Relaxed structures from a DFT study of the etch step (*Si)SiF3 + H2O(g) → *SiH + SiF3(OH)(g) (H2O breaking the last Si-Si back bond) on Si(111), with one H on each top Si atom

They can include metastable forms and reference structures, such as a clean host or a free molecule. Learned potentials proposed many of the starting structures, and made any amorphous part.

A slab (F3H17Si55), relaxed in r2SCAN+rVV10 with the first 27 atoms held:
75
Lattice="11.531 0 0 -5.7655 9.9861 0 0 0 25" pbc="T T F"
H 1.922 1.11 6
H 5.765 1.11 6
H 9.609 1.11 6
H 0 4.438 6
H 3.844 4.438 6
H 7.687 4.438 6
H -1.922 7.767 6
H 1.922 7.767 6
H 5.766 7.767 6
Si 1.922 1.11 7.496
Si 5.765 1.11 7.496
Si 9.609 1.11 7.496
Si 0 4.438 7.496
Si 3.844 4.438 7.496
Si 7.687 4.438 7.496
Si -1.922 7.767 7.496
Si 1.922 7.767 7.496
Si 5.766 7.767 7.496
Si 0 0 8.28
Si 3.844 0 8.28
Si 7.687 0 8.28
Si -1.922 3.329 8.28
Si 1.922 3.329 8.28
Si 5.766 3.329 8.28
Si -3.844 6.657 8.28
Si 0 6.657 8.28
Si 3.844 6.657 8.28
Si -0.001 0.001 10.63
Si 3.843 -0.001 10.627
Si 7.688 0.002 10.631
Si -1.921 3.329 10.63
Si 1.92 3.328 10.631
Si 5.767 3.329 10.63
Si -3.84 6.66 10.628
Si -0.002 6.66 10.627
Si 3.844 6.66 10.63
Si 0 2.22 11.421
Si 3.843 2.217 11.412
Si 7.688 2.22 11.422
Si -1.92 5.548 11.418
Si 5.769 5.55 11.411
Si 1.92 5.55 11.412
Si -3.845 8.878 11.417
Si 0.001 8.879 11.416
Si 3.845 8.878 11.421
Si 0.001 2.22 13.776
Si 3.844 2.204 13.766
Si 7.688 2.221 13.775
Si -1.921 5.55 13.769
Si 1.909 5.558 13.764
Si 5.782 5.559 13.762
Si -3.842 8.878 13.769
Si 0.001 8.878 13.767
Si 3.845 8.878 13.775
Si 1.921 1.108 14.542
Si 5.77 1.107 14.54
Si 9.611 1.11 14.54
Si -0.003 4.438 14.541
Si 3.845 4.441 14.479
Si 7.692 4.439 14.54
Si -1.92 7.769 14.533
Si 1.922 7.772 14.541
Si 5.769 7.773 14.541
H 1.93 1.103 16.036
H 5.764 1.102 16.035
H 9.61 1.106 16.035
H -0.001 4.448 16.035
H 7.692 4.447 16.034
H -1.918 7.769 16.028
H 1.916 7.764 16.034
H 5.776 7.768 16.035
Si 3.844 4.451 16.794
F 2.585 3.704 17.394
F 5.123 3.74 17.396
F 3.823 5.92 17.382

A slab (F3H17Si55), relaxed in r2SCAN+rVV10 with the first 27 atoms held:
75
Lattice="11.531 0 0 -5.7655 9.9861 0 0 0 27.5" pbc="T T F"
H 1.922 1.11 6
H 5.765 1.11 6
H 9.609 1.11 6
H 0 4.438 6
H 3.844 4.438 6
H 7.687 4.438 6
H -1.922 7.767 6
H 1.922 7.767 6
H 5.766 7.767 6
Si 1.922 1.11 7.496
Si 5.765 1.11 7.496
Si 9.609 1.11 7.496
Si 0 4.438 7.496
Si 3.844 4.438 7.496
Si 7.687 4.438 7.496
Si -1.922 7.767 7.496
Si 1.922 7.767 7.496
Si 5.766 7.767 7.496
Si 0 0 8.28
Si 3.844 0 8.28
Si 7.687 0 8.28
Si -1.922 3.329 8.28
Si 1.922 3.329 8.28
Si 5.766 3.329 8.28
Si -3.844 6.657 8.28
Si 0 6.657 8.28
Si 3.844 6.657 8.28
Si 7.688 0.001 10.63
Si 11.53 -0.001 10.63
Si -1.921 3.327 10.63
Si 1.921 3.326 10.631
Si 5.769 3.328 10.63
Si -3.841 6.659 10.628
Si -0.002 6.657 10.627
Si 3.844 6.659 10.63
Si -1.921 9.983 10.628
Si 0.001 2.219 11.42
Si 3.846 2.216 11.412
Si 7.689 2.218 11.421
Si -1.921 5.545 11.417
Si 1.921 5.548 11.411
Si 5.769 5.548 11.413
Si -3.843 8.877 11.416
Si 0.002 8.875 11.415
Si 3.844 8.877 11.42
Si 0.001 2.217 13.772
Si 3.846 2.202 13.764
Si 7.69 2.218 13.772
Si -1.921 5.547 13.767
Si 1.909 5.555 13.762
Si 5.781 5.556 13.764
Si -3.842 8.875 13.766
Si 0.001 8.876 13.765
Si 3.843 8.876 13.774
Si 1.921 1.105 14.538
Si 5.772 1.105 14.538
Si 9.611 1.108 14.538
Si -0.003 4.434 14.538
Si 3.846 4.438 14.48
Si 7.693 4.436 14.54
Si -1.919 7.766 14.531
Si 1.92 7.769 14.537
Si 5.768 7.771 14.537
H 1.927 1.099 16.032
H 5.766 1.099 16.032
H 9.612 1.11 16.033
H -0.002 4.445 16.032
H 7.694 4.443 16.035
H -1.916 7.767 16.027
H 1.908 7.762 16.03
H 5.776 7.766 16.03
Si 3.844 4.444 16.797
F 2.579 3.71 17.397
F 5.117 3.719 17.395
F 3.84 5.912 17.388

A slab (F3H19OSi55), relaxed in r2SCAN+rVV10 with the first 27 atoms held:
78
Lattice="11.531 0 0 -5.7655 9.9861 0 0 0 27.5" pbc="T T F"
H 1.922 1.11 6
H 5.765 1.11 6
H 9.609 1.11 6
H 0 4.438 6
H 3.844 4.438 6
H 7.687 4.438 6
H -1.922 7.767 6
H 1.922 7.767 6
H 5.766 7.767 6
Si 1.922 1.11 7.496
Si 5.765 1.11 7.496
Si 9.609 1.11 7.496
Si 0 4.438 7.496
Si 3.844 4.438 7.496
Si 7.687 4.438 7.496
Si -1.922 7.767 7.496
Si 1.922 7.767 7.496
Si 5.766 7.767 7.496
Si 0 0 8.28
Si 3.844 0 8.28
Si 7.687 0 8.28
Si -1.922 3.329 8.28
Si 1.922 3.329 8.28
Si 5.766 3.329 8.28
Si -3.844 6.657 8.28
Si 0 6.657 8.28
Si 3.844 6.657 8.28
Si -0.001 0 10.629
Si 7.688 0.001 10.63
Si -1.921 3.333 10.626
Si 1.924 3.326 10.632
Si 5.764 3.328 10.631
Si -3.841 6.661 10.628
Si -0.002 6.66 10.628
Si 3.844 6.66 10.63
Si -1.922 9.985 10.63
Si -0.002 2.222 11.41
Si 3.844 2.215 11.426
Si 7.69 2.221 11.411
Si -1.921 5.549 11.418
Si 1.921 5.549 11.412
Si 5.768 5.548 11.411
Si -3.844 8.878 11.419
Si 0.001 8.878 11.418
Si 3.845 8.879 11.42
Si -0.002 2.221 13.758
Si 3.845 2.194 13.787
Si 7.691 2.222 13.758
Si -1.921 5.557 13.77
Si 1.909 5.557 13.764
Si 5.782 5.558 13.764
Si -3.842 8.877 13.771
Si 0.002 8.877 13.77
Si 3.844 8.877 13.774
Si 1.905 1.107 14.54
Si 5.785 1.106 14.541
Si 9.61 1.114 14.528
Si -0.005 4.435 14.534
Si 3.846 4.437 14.48
Si 7.695 4.437 14.533
Si -1.92 7.773 14.543
Si 1.922 7.771 14.54
Si 5.768 7.773 14.54
H 1.857 1.104 16.029
H 5.831 1.103 16.03
H 9.609 1.122 16.024
H -0.002 4.437 16.029
H 7.691 4.436 16.029
H -1.919 7.77 16.037
H 1.919 7.758 16.033
H 5.774 7.766 16.034
Si 3.852 4.478 16.795
F 2.585 3.762 17.433
F 5.113 3.751 17.429
F 3.855 5.951 17.371
O 3.828 0.987 17.834
H 3.075 1.553 18.032
H 4.587 1.511 18.107

A slab (F3H19OSi55), relaxed in r2SCAN+rVV10 with the first 27 atoms held:
78
Lattice="11.531 0 0 -5.7655 9.9861 0 0 0 27.5" pbc="T T F"
H 1.922 1.11 6
H 5.765 1.11 6
H 9.609 1.11 6
H 0 4.438 6
H 3.844 4.438 6
H 7.687 4.438 6
H -1.922 7.767 6
H 1.922 7.767 6
H 5.766 7.767 6
Si 1.922 1.11 7.496
Si 5.765 1.11 7.496
Si 9.609 1.11 7.496
Si 0 4.438 7.496
Si 3.844 4.438 7.496
Si 7.687 4.438 7.496
Si -1.922 7.767 7.496
Si 1.922 7.767 7.496
Si 5.766 7.767 7.496
Si 0 0 8.28
Si 3.844 0 8.28
Si 7.687 0 8.28
Si -1.922 3.329 8.28
Si 1.922 3.329 8.28
Si 5.766 3.329 8.28
Si -3.844 6.657 8.28
Si 0 6.657 8.28
Si 3.844 6.657 8.28
Si -1.921 3.33 10.619
Si 1.925 3.327 10.63
Si 5.764 3.328 10.63
Si -3.843 6.662 10.63
Si -0.001 6.662 10.63
Si 3.843 6.658 10.63
Si -5.763 9.983 10.63
Si -1.92 9.982 10.634
Si 1.919 9.983 10.63
Si -0.002 2.219 11.402
Si 3.845 2.214 11.424
Si 7.692 2.22 11.4
Si -1.922 5.546 11.404
Si 1.92 5.548 11.414
Si 5.767 5.549 11.415
Si -3.841 8.879 11.432
Si 0 8.876 11.437
Si 3.844 8.877 11.416
Si -0.003 2.221 13.745
Si 7.692 2.22 13.742
Si -1.923 5.551 13.748
Si 3.848 2.197 13.782
Si 1.906 5.554 13.767
Si 5.781 5.556 13.768
Si -3.836 8.877 13.79
Si -0.003 8.875 13.798
Si 3.844 8.877 13.767
Si 1.905 1.117 14.538
Si 5.79 1.115 14.542
Si 9.61 1.114 14.518
Si -0.012 4.432 14.523
Si 3.844 4.437 14.488
Si 7.697 4.431 14.522
Si 1.928 7.769 14.544
Si 5.765 7.774 14.539
Si -1.921 7.751 14.553
H 9.61 1.125 16.013
H 1.841 1.17 16.028
H 5.875 1.169 16.028
H -0.023 4.425 16.016
H 7.696 4.424 16.017
H -1.927 7.659 16.039
H 1.947 7.753 16.039
H 5.757 7.771 16.033
Si 3.829 4.434 16.815
O -1.777 9.974 17.269
F 4.093 2.987 17.43
F 2.446 4.898 17.424
F 4.936 5.368 17.449
H 4 0.927 17.48
H -2.491 9.613 17.804

A slab (F3H19OSi55), relaxed in r2SCAN+rVV10 with the first 27 atoms held:
78
Lattice="11.531 0 0 -5.7655 9.9861 0 0 0 27.5" pbc="T T F"
H 1.922 1.11 6
H 5.765 1.11 6
H 9.609 1.11 6
H 0 4.438 6
H 3.844 4.438 6
H 7.687 4.438 6
H -1.922 7.767 6
H 1.922 7.767 6
H 5.766 7.767 6
Si 1.922 1.11 7.496
Si 5.765 1.11 7.496
Si 9.609 1.11 7.496
Si 0 4.438 7.496
Si 3.844 4.438 7.496
Si 7.687 4.438 7.496
Si -1.922 7.767 7.496
Si 1.922 7.767 7.496
Si 5.766 7.767 7.496
Si 0 0 8.28
Si 3.844 0 8.28
Si 7.687 0 8.28
Si -1.922 3.329 8.28
Si 1.922 3.329 8.28
Si 5.766 3.329 8.28
Si -3.844 6.657 8.28
Si 0 6.657 8.28
Si 3.844 6.657 8.28
Si -1.923 3.328 10.629
Si 1.923 3.33 10.631
Si 5.768 3.328 10.631
Si -3.841 6.658 10.628
Si -0.003 6.658 10.63
Si 3.841 6.657 10.631
Si -5.762 9.982 10.624
Si -1.917 9.984 10.63
Si 1.922 9.985 10.63
Si 0.001 2.213 11.404
Si 3.846 2.217 11.416
Si 7.689 2.217 11.42
Si -1.922 5.547 11.419
Si 1.917 5.549 11.422
Si 5.767 5.549 11.413
Si -3.839 8.877 11.413
Si 0.003 8.874 11.425
Si 3.847 8.877 11.411
Si 0 2.211 13.748
Si 3.848 2.2 13.77
Si 7.689 2.215 13.773
Si -1.922 5.548 13.772
Si 1.9 5.56 13.778
Si 5.779 5.56 13.766
Si -3.832 8.873 13.762
Si 0.007 8.87 13.779
Si 3.847 8.875 13.758
Si 1.917 1.106 14.528
Si 5.774 1.102 14.544
Si 9.615 1.104 14.525
Si -0.011 4.417 14.528
Si 3.841 4.439 14.483
Si 7.689 4.433 14.535
Si -1.916 7.765 14.543
Si 5.773 7.779 14.53
Si 1.936 7.777 14.552
H 1.913 1.114 16.024
H 5.771 1.1 16.037
H 9.626 1.107 16.02
H -0.039 4.358 16.016
H 7.68 4.44 16.031
H -1.937 7.773 16.036
H 1.973 7.796 16.041
H 5.784 7.788 16.022
Si 3.829 4.506 16.801
F 2.394 4.192 17.419
F 4.216 5.934 17.362
F 4.823 3.471 17.464
O 0.393 6.475 17.644
H 0.914 5.674 17.768
H -0.432 6.299 18.102

A slab (F3H19OSi55), relaxed in r2SCAN+rVV10 with the first 27 atoms held:
78
Lattice="11.531 0 0 -5.7655 9.9861 0 0 0 27.5" pbc="T T F"
H 1.922 1.11 6
H 5.765 1.11 6
H 9.609 1.11 6
H 0 4.438 6
H 3.844 4.438 6
H 7.687 4.438 6
H -1.922 7.767 6
H 1.922 7.767 6
H 5.766 7.767 6
Si 1.922 1.11 7.496
Si 5.765 1.11 7.496
Si 9.609 1.11 7.496
Si 0 4.438 7.496
Si 3.844 4.438 7.496
Si 7.687 4.438 7.496
Si -1.922 7.767 7.496
Si 1.922 7.767 7.496
Si 5.766 7.767 7.496
Si 0 0 8.28
Si 3.844 0 8.28
Si 7.687 0 8.28
Si -1.922 3.329 8.28
Si 1.922 3.329 8.28
Si 5.766 3.329 8.28
Si -3.844 6.657 8.28
Si 0 6.657 8.28
Si 3.844 6.657 8.28
Si 0 0.001 10.629
Si -1.921 3.328 10.629
Si 1.921 3.328 10.63
Si 5.767 3.332 10.632
Si -3.842 6.658 10.63
Si -0.002 6.658 10.628
Si 3.847 6.657 10.632
Si -1.922 9.984 10.628
Si 1.919 9.984 10.625
Si 0.001 2.219 11.42
Si 3.845 2.217 11.412
Si 7.688 2.215 11.41
Si -1.921 5.547 11.417
Si 1.921 5.549 11.412
Si 5.771 5.55 11.43
Si -3.843 8.876 11.417
Si -0.001 8.875 11.416
Si 3.842 8.878 11.409
Si 0.002 2.219 13.773
Si 3.846 2.202 13.765
Si 7.69 2.215 13.756
Si -1.92 5.548 13.767
Si 1.909 5.556 13.764
Si 5.791 5.561 13.791
Si -3.841 8.877 13.767
Si -0.006 8.872 13.767
Si 3.842 8.879 13.756
Si 1.921 1.105 14.538
Si 5.774 1.104 14.531
Si 9.609 1.107 14.527
Si -0.003 4.437 14.538
Si 3.848 4.44 14.484
Si 7.704 4.422 14.539
Si -1.925 7.763 14.541
Si 1.923 7.774 14.531
Si 5.761 7.787 14.537
H 1.928 1.098 16.032
H 5.773 1.106 16.026
H 9.603 1.103 16.022
H -0.004 4.447 16.031
H 7.735 4.379 16.027
H -1.924 7.764 16.034
H 1.924 7.771 16.026
H 5.74 7.836 16.026
Si 3.778 4.397 16.799
F 2.49 3.65 17.332
F 5.018 3.653 17.455
F 3.75 5.841 17.459
O 6.786 6.139 17.779
H 6.711 5.222 18.062
H 5.954 6.534 18.054

A slab (H18Si54), relaxed in r2SCAN+rVV10 with the first 27 atoms held:
72
Lattice="11.531 0 0 -5.7655 9.9861 0 0 0 27.5" pbc="T T F"
H 1.922 1.11 6
H 5.765 1.11 6
H 9.609 1.11 6
H 0 4.438 6
H 3.844 4.438 6
H 7.687 4.438 6
H -1.922 7.767 6
H 1.922 7.767 6
H 5.766 7.767 6
Si 1.922 1.11 7.496
Si 5.765 1.11 7.496
Si 9.609 1.11 7.496
Si 0 4.438 7.496
Si 3.844 4.438 7.496
Si 7.687 4.438 7.496
Si -1.922 7.767 7.496
Si 1.922 7.767 7.496
Si 5.766 7.767 7.496
Si 0 0 8.28
Si 3.844 0 8.28
Si 7.687 0 8.28
Si -1.922 3.329 8.28
Si 1.922 3.329 8.28
Si 5.766 3.329 8.28
Si -3.844 6.657 8.28
Si 0 6.657 8.28
Si 3.844 6.657 8.28
Si 3.845 0 10.629
Si 7.687 0.001 10.63
Si -1.921 3.327 10.629
Si 1.923 3.327 10.629
Si 5.767 3.329 10.629
Si -3.843 6.658 10.63
Si 0 6.656 10.628
Si 3.845 6.657 10.63
Si -5.766 9.985 10.629
Si 0.001 2.219 11.414
Si 3.846 2.219 11.417
Si 7.688 2.219 11.416
Si -1.921 5.546 11.417
Si 1.923 5.547 11.415
Si 5.767 5.546 11.42
Si -3.842 8.877 11.416
Si 0.001 8.875 11.415
Si 3.844 8.877 11.415
Si 0.003 2.217 13.765
Si 3.846 2.22 13.769
Si 7.69 2.22 13.765
Si -1.921 5.545 13.767
Si 1.923 5.547 13.765
Si 5.766 5.548 13.772
Si -3.843 8.875 13.767
Si 0.002 8.877 13.766
Si 3.842 8.876 13.768
Si 1.926 1.108 14.53
Si 5.769 1.109 14.529
Si 9.611 1.109 14.527
Si 0.002 4.436 14.528
Si 3.844 4.438 14.53
Si 7.69 4.437 14.535
Si -1.92 7.766 14.529
Si 1.921 7.764 14.53
Si 5.766 7.768 14.53
H 1.921 1.106 16.026
H 5.773 1.11 16.024
H 9.613 1.113 16.023
H 0.003 4.439 16.024
H 3.842 4.438 16.025
H 7.693 4.433 16.032
H -1.915 7.765 16.026
H 1.917 7.761 16.024
H 5.765 7.772 16.025
